Relaxed crystal structures

BaIrSi (P213), relaxed in r2SCAN:
{"group": "P2_13", "cell": {"a": 6.642}, "sites": [["Ba", "4a", 0.1052, 0.1052, 0.1052], ["Ir", "4a", 0.8446, 0.8446, 0.8446], ["Si", "4a", 0.3981, 0.3981, 0.3981]]}

BaAuSi (P213), relaxed in r2SCAN:
{"group": "P2_13", "cell": {"a": 6.824}, "sites": [["Ba", "4a", 0.1377, 0.1377, 0.1377], ["Au", "4a", 0.8495, 0.8495, 0.8495], ["Si", "4a", 0.4191, 0.4191, 0.4191]]}

PtSiSb (P213), relaxed in r2SCAN:
{"group": "P2_13", "cell": {"a": 6.182}, "sites": [["Sb", "4a", 0.6257, 0.6257, 0.6257], ["Pt", "4a", 0.9742, 0.9742, 0.9742], ["Si", "4a", 0.3816, 0.3816, 0.3816]]}

BaAlSi (P213), relaxed in r2SCAN:
{"group": "P2_13", "cell": {"a": 6.958}, "sites": [["Ba", "4a", 0.1446, 0.1446, 0.1446], ["Al", "4a", 0.8429, 0.8429, 0.8429], ["Si", "4a", 0.4235, 0.4235, 0.4235]]}

LaOsSi (P213), relaxed in r2SCAN:
{"group": "P2_13", "cell": {"a": 6.434}, "sites": [["La", "4a", 0.1, 0.1, 0.1], ["Os", "4a", 0.8216, 0.8216, 0.8216], ["Si", "4a", 0.4038, 0.4038, 0.4038]]}

SrRhSi (P213), relaxed in r2SCAN:
{"group": "P2_13", "cell": {"a": 6.471}, "sites": [["Sr", "4a", 0.1095, 0.1095, 0.1095], ["Rh", "4a", 0.8406, 0.8406, 0.8406], ["Si", "4a", 0.4038, 0.4038, 0.4038]]}

BaRhSi (P213), relaxed in r2SCAN:
{"group": "P2_13", "cell": {"a": 6.639}, "sites": [["Ba", "4a", 0.1034, 0.1034, 0.1034], ["Rh", "4a", 0.8453, 0.8453, 0.8453], ["Si", "4a", 0.3988, 0.3988, 0.3988]]}

BaRhSi (P4/nmm), relaxed in r2SCAN:
{"group": "P4/nmm", "origin": 2, "cell": {"a": 4.104, "c": 10.185}, "sites": [["Ba", "2c", 0.25, 0.25, 0.7114], ["Rh", "2a", 0.75, 0.25, 0], ["Si", "2c", 0.25, 0.25, 0.1167]]}

SrIrSi (P4/nmm), relaxed in r2SCAN:
{"group": "P4/nmm", "origin": 2, "cell": {"a": 4.095, "c": 8.821}, "sites": [["Sr", "2c", 0.25, 0.25, 0.6958], ["Ir", "2a", 0.75, 0.25, 0], ["Si", "2c", 0.25, 0.25, 0.1394]]}

SrIrSi (P213), relaxed in r2SCAN:
{"group": "P2_13", "cell": {"a": 6.48}, "sites": [["Sr", "4a", 0.1094, 0.1094, 0.1094], ["Ir", "4a", 0.8382, 0.8382, 0.8382], ["Si", "4a", 0.4026, 0.4026, 0.4026]]}
